Relaxed point defects in InAlN2 (Pna21)

Each is one defect in a periodic cell, named by the atoms that it adds and removes. Nearby atoms may have rearranged, and its site needn't be the most stable one. Unless it was free, the lattice is the bulk crystal's, which may come from another functional.

Fe in place of one In atom (Al16FeIn15N32, charge +3, atomic moments summing to 2 μB), loosely relaxed in HSE06:
64
Lattice="-5.714 -6.6458 5.3594 5.714 -6.6458 5.3594 -5.714 6.6458 5.3594" pbc="T T T"
N -2.268 2.353 2.162
In -0.549 -0.868 2.662
N -0.376 -4.028 4.588
N -3.202 0.705 4.597
N -3.447 -2.341 4.833
N -0.582 -0.965 4.821
In -5.204 0.829 5.342
Fe -5.188 -5.819 5.364
In 0.495 -5.823 5.381
In 3.349 -4.188 5.376
In -2.353 -4.086 5.374
Al -5.22 -2.472 5.416
Al 0.431 -2.498 5.369
Al -2.42 -0.82 5.369
In -2.299 2.487 5.362
Al -5.206 4.148 5.41
N -5.11 -5.671 7.158
N -2.512 -7.364 7.264
N 3.198 -7.319 7.272
N -5.353 -2.604 7.268
N 0.332 -2.615 7.267
N -2.503 -0.693 7.269
N -5.371 4.01 7.268
N -2.264 -4.276 7.513
N -5.116 0.977 7.51
N 0.588 -5.67 7.556
N -7.998 2.336 7.578
N -2.238 2.35 7.567
In 2.329 -9.143 8.022
In -0.512 -7.475 8.035
Al -3.208 -5.813 7.992
Al -6.186 -4.087 7.993
In -6.243 -0.792 8.027
In -0.5 -0.785 7.969
Al -3.295 0.835 8.045
In -3.37 -9.165 8.06
Al 2.415 -5.796 8.074
Al -0.436 -4.143 8.055
In -3.364 -2.489 8.066
Al -6.156 2.469 8.054
N -3.201 -5.964 9.877
N -6.019 -4.017 9.871
N -0.369 -3.945 9.949
N -3.219 0.695 9.934
N -0.185 -10.929 10.053
N -9.234 0.691 10.054
N -3.434 -9.038 10.227
N -0.603 -7.679 10.205
N -9.144 -2.381 10.2
N -3.414 -2.322 10.236
N -6.358 -0.943 10.205
N -0.413 -0.679 10.304
Al -2.433 -7.496 10.726
In -5.182 -5.826 10.667
In -2.352 -4.155 10.733
Al -5.283 -2.473 10.717
Al -8.17 -0.897 10.774
Al -2.463 -0.772 10.771
N -2.535 -7.322 12.633
N -5.378 -2.65 12.624
N -5.125 -5.679 12.816
In -3.381 -9.148 13.385
Al -3.35 -5.805 13.361
Al -6.122 -4.205 13.358

Fe in place of one In atom (Al16FeIn15N32, charge +2, atomic moments summing to 3 μB), relaxed in HSE06:
64
Lattice="-5.714 -6.6458 5.3594 5.714 -6.6458 5.3594 -5.714 6.6458 5.3594" pbc="T T T"
N -2.269 2.35 2.157
In -0.535 -0.855 2.66
N -0.373 -4.026 4.592
N -3.196 0.705 4.592
N -3.439 -2.331 4.839
N -0.577 -0.973 4.829
In -5.199 0.831 5.344
Fe -5.197 -5.812 5.358
In 0.508 -5.819 5.374
In 3.392 -4.187 5.36
In -2.362 -4.104 5.366
Al -5.233 -2.488 5.384
Al 0.433 -2.499 5.377
Al -2.409 -0.82 5.369
In -2.306 2.494 5.359
Al -5.232 4.155 5.413
N -2.513 -7.359 7.262
N 3.194 -7.324 7.274
N -5.137 -5.718 7.276
N -5.359 -2.621 7.252
N 0.33 -2.612 7.276
N -2.495 -0.687 7.27
N -5.368 3.999 7.276
N 0.583 -5.662 7.548
N -2.277 -4.291 7.518
N -5.121 0.974 7.52
N -7.996 2.34 7.554
N -2.242 2.351 7.558
In 2.332 -9.14 8.026
In -0.513 -7.47 8.033
Al -3.251 -5.825 8.001
Al -6.176 -4.122 7.99
In -3.367 -2.487 8.048
In -6.239 -0.808 8.023
In -0.498 -0.779 8.012
Al -3.294 0.835 8.046
In -3.374 -9.164 8.056
Al 2.413 -5.802 8.065
Al -0.447 -4.142 8.057
Al -6.158 2.474 8.056
N -3.206 -5.968 9.89
N -6.025 -4.015 9.876
N -0.366 -3.959 9.95
N -3.206 0.692 9.937
N -0.19 -10.833 9.984
N -9.158 0.716 10.006
N -3.427 -9.035 10.229
N -0.595 -7.656 10.209
N -9.154 -2.372 10.206
N -3.422 -2.319 10.219
N -6.354 -0.943 10.201
N -0.457 -0.779 10.321
Al -2.426 -7.492 10.729
In -5.191 -5.827 10.678
In -2.357 -4.151 10.72
Al -5.28 -2.475 10.714
Al -8.178 -0.876 10.763
Al -2.441 -0.789 10.77
N -2.533 -7.322 12.634
N -5.376 -2.638 12.609
N -5.126 -5.667 12.83
In -3.38 -9.151 13.388
Al -3.342 -5.797 13.373
Al -6.123 -4.177 13.379

Fe in place of one In atom (Al16FeIn15N32, charge +1, atomic moments summing to 3.8 μB), relaxed in HSE06:
64
Lattice="-5.714 -6.6458 5.3594 5.714 -6.6458 5.3594 -5.714 6.6458 5.3594" pbc="T T T"
N -2.259 2.35 2.165
In -0.505 -0.805 2.633
N -0.375 -4.028 4.59
N -3.195 0.698 4.587
N -3.443 -2.339 4.842
N -0.579 -0.974 4.817
In -5.197 0.827 5.346
Fe -5.197 -5.812 5.36
In 0.518 -5.82 5.368
In 3.408 -4.181 5.363
In -2.373 -4.123 5.365
Al -5.251 -2.493 5.384
Al 0.428 -2.495 5.373
Al -2.406 -0.826 5.365
In -2.311 2.495 5.359
Al -5.262 4.169 5.385
N -2.527 -7.346 7.263
N 3.202 -7.327 7.261
N -5.364 -2.614 7.261
N 0.332 -2.621 7.266
N -2.495 -0.686 7.262
N -5.377 4.007 7.264
N -5.127 -5.66 7.352
N 0.589 -5.668 7.542
N -2.273 -4.294 7.522
N -5.119 0.978 7.525
N -7.994 2.338 7.553
N -2.243 2.354 7.554
In -3.381 -9.162 8.047
In 2.34 -9.136 8.026
In -0.526 -7.467 8.035
Al -3.295 -5.809 8.015
Al -6.142 -4.148 8.01
In -3.37 -2.486 8.041
In -6.238 -0.81 8.026
In -0.502 -0.798 8.047
Al -3.288 0.836 8.045
Al 2.423 -5.806 8.058
Al -0.442 -4.149 8.054
Al -6.157 2.483 8.052
N -3.207 -5.966 9.909
N -6.034 -4.007 9.905
N -0.361 -3.984 9.946
N -3.198 0.691 9.936
N -0.216 -10.789 9.985
N -9.11 0.694 9.974
N -3.431 -9.034 10.222
N -0.596 -7.647 10.209
N -9.162 -2.377 10.207
N -3.43 -2.322 10.217
N -6.353 -0.941 10.208
N -0.476 -0.83 10.262
Al -2.426 -7.489 10.729
In -5.198 -5.827 10.689
In -2.355 -4.153 10.719
Al -5.286 -2.475 10.724
Al -2.409 -0.802 10.748
Al -8.188 -0.869 10.755
N -2.529 -7.33 12.628
N -5.375 -2.633 12.618
N -5.13 -5.673 12.844
In -3.379 -9.157 13.388
Al -3.338 -5.811 13.38
Al -6.122 -4.175 13.398

Fe in place of one In atom (Al16FeIn15N32, atomic moments summing to 4.6 μB), relaxed in HSE06:
64
Lattice="-5.714 -6.6458 5.3594 5.714 -6.6458 5.3594 -5.714 6.6458 5.3594" pbc="T T T"
N -2.258 2.352 2.168
In -0.506 -0.793 2.628
N -0.365 -4.019 4.586
N -3.195 0.697 4.585
N -3.448 -2.346 4.848
N -0.588 -0.967 4.816
In -5.197 0.824 5.347
Fe -5.185 -5.814 5.357
In 0.517 -5.823 5.361
In -2.375 -4.159 5.351
In 3.415 -4.169 5.351
Al -5.269 -2.508 5.372
Al 0.424 -2.488 5.368
Al -2.413 -0.834 5.364
In -2.317 2.505 5.356
Al -5.274 4.187 5.377
N -2.521 -7.345 7.258
N 3.194 -7.329 7.259
N -5.368 -2.616 7.258
N 0.329 -2.616 7.263
N -2.5 -0.686 7.259
N -5.376 4.013 7.261
N -5.111 -5.66 7.379
N 0.592 -5.669 7.541
N -2.264 -4.291 7.525
N -5.118 0.974 7.525
N -7.985 2.343 7.546
N -2.247 2.353 7.544
In -3.379 -9.155 8.044
In 2.339 -9.141 8.032
In -0.527 -7.469 8.031
Al -3.298 -5.807 8.011
Al -6.135 -4.159 8.011
In -3.371 -2.494 8.036
In -6.241 -0.814 8.033
Al -3.288 0.838 8.047
Al 2.425 -5.804 8.055
Al -0.439 -4.148 8.051
In -0.509 -0.796 8.071
Al -6.152 2.486 8.053
N -3.204 -5.962 9.91
N -6.036 -4.014 9.91
N -0.351 -3.989 9.943
N -3.205 0.69 9.935
N -0.266 -10.762 9.98
N -9.047 0.685 9.978
N -3.444 -9.023 10.221
N -0.597 -7.637 10.207
N -9.164 -2.365 10.205
N -3.437 -2.337 10.215
N -6.333 -0.96 10.212
N -0.53 -0.858 10.264
Al -2.43 -7.488 10.725
In -5.194 -5.83 10.704
In -2.347 -4.151 10.718
Al -5.281 -2.48 10.724
Al -8.176 -0.834 10.731
Al -2.405 -0.814 10.734
N -2.528 -7.328 12.621
N -5.374 -2.638 12.62
N -5.12 -5.674 12.86
In -3.38 -9.153 13.385
Al -3.318 -5.811 13.425
Al -6.127 -4.175 13.425

Fe in place of one In atom (Al16FeIn15N32, charge -1, atomic moments summing to 3.7 μB), relaxed in HSE06:
64
Lattice="-5.714 -6.6458 5.3594 5.714 -6.6458 5.3594 -5.714 6.6458 5.3594" pbc="T T T"
N -2.266 2.352 2.168
In -0.504 -0.791 2.621
N -0.358 -4.01 4.586
N -3.194 0.693 4.583
N -0.589 -0.974 4.822
N -3.442 -2.341 4.856
In -2.382 -4.178 5.347
In 3.443 -4.171 5.343
Fe -5.195 -5.821 5.352
In 0.515 -5.819 5.356
Al -5.274 -2.506 5.364
Al 0.428 -2.484 5.37
Al -2.405 -0.835 5.369
In -5.192 0.824 5.356
In -2.328 2.511 5.355
Al -5.283 4.181 5.372
N -2.518 -7.341 7.256
N 3.185 -7.334 7.26
N -5.373 -2.62 7.259
N 0.329 -2.615 7.264
N -2.498 -0.683 7.262
N -5.371 4.005 7.262
N -5.124 -5.666 7.499
N 0.59 -5.666 7.535
N -2.267 -4.294 7.53
N -5.122 0.974 7.534
N -7.982 2.351 7.526
N -2.259 2.351 7.532
In -3.377 -9.151 8.044
In 2.338 -9.146 8.04
In -0.526 -7.469 8.031
Al -3.32 -5.81 8.02
Al -6.136 -4.173 8.025
Al -0.441 -4.147 8.05
In -3.374 -2.495 8.028
In -6.245 -0.82 8.041
Al 2.423 -5.806 8.051
In -0.504 -0.789 8.103
Al -3.289 0.836 8.05
Al -6.155 2.491 8.056
N -0.296 -10.673 9.936
N -3.193 -5.961 9.922
N -6.055 -4.006 9.926
N -0.34 -4.009 9.941
N -8.956 0.689 9.931
N -3.205 0.687 9.937
N -3.442 -9.014 10.221
N -0.587 -7.616 10.209
N -9.164 -2.356 10.203
N -3.452 -2.346 10.206
N -6.317 -0.968 10.215
N -0.584 -0.954 10.253
Al -2.421 -7.484 10.723
In -5.194 -5.829 10.691
In -2.342 -4.146 10.708
Al -5.282 -2.485 10.725
Al -8.171 -0.811 10.719
Al -2.405 -0.831 10.729
N -2.52 -7.333 12.611
N -5.371 -2.632 12.614
N -5.12 -5.668 12.855
In -3.381 -9.148 13.384
Al -3.308 -5.812 13.424
Al -6.134 -4.163 13.428

Fe in place of one In atom (Al16FeIn15N32, charge -3), loosely relaxed in HSE06:
64
Lattice="-5.714 -6.6458 5.3594 5.714 -6.6458 5.3594 -5.714 6.6458 5.3594" pbc="T T T"
N -2.246 2.349 2.179
In -0.484 -0.765 2.604
N -0.355 -4 4.593
N -3.183 0.701 4.586
N -0.588 -0.969 4.822
N -3.449 -2.314 4.862
Fe -5.173 -5.818 5.35
In 0.518 -5.815 5.363
In -2.393 -4.158 5.36
In 3.448 -4.165 5.357
Al -5.272 -2.496 5.381
Al 0.426 -2.479 5.378
Al -2.401 -0.822 5.374
In -5.187 0.834 5.363
In -2.31 2.52 5.363
Al -5.277 4.194 5.386
N -2.51 -7.33 7.265
N 3.191 -7.317 7.266
N -5.371 -2.608 7.265
N 0.33 -2.614 7.266
N -2.496 -0.665 7.26
N -5.368 4.009 7.267
N -5.1 -5.642 7.393
N 0.606 -5.649 7.545
N -2.252 -4.294 7.539
N -5.106 0.995 7.545
N -7.969 2.347 7.544
N -2.236 2.351 7.552
In 2.349 -9.134 8.046
In -0.516 -7.459 8.042
Al -3.314 -5.801 8.008
Al -6.117 -4.169 8.009
In -3.365 -2.486 8.039
In -6.238 -0.804 8.049
In -3.368 -9.146 8.058
Al 2.433 -5.797 8.063
Al -0.432 -4.14 8.059
In -0.507 -0.797 8.113
Al -3.278 0.846 8.062
Al -6.146 2.502 8.071
N -3.208 -5.961 9.913
N -6.02 -4.012 9.912
N -0.332 -3.987 9.942
N -3.194 0.688 9.941
N -0.273 -10.677 9.971
N -8.964 0.688 9.965
N -3.448 -9.001 10.238
N -0.596 -7.616 10.222
N -9.165 -2.345 10.211
N -3.45 -2.323 10.22
N -6.326 -0.976 10.227
N -0.567 -0.926 10.288
Al -2.428 -7.475 10.734
In -5.194 -5.833 10.729
In -2.34 -4.139 10.717
Al -5.277 -2.482 10.732
Al -8.174 -0.812 10.74
Al -2.398 -0.816 10.747
N -2.524 -7.311 12.619
N -5.37 -2.636 12.617
N -5.108 -5.658 12.897
In -3.372 -9.146 13.388
Al -3.296 -5.801 13.454
Al -6.122 -4.153 13.459
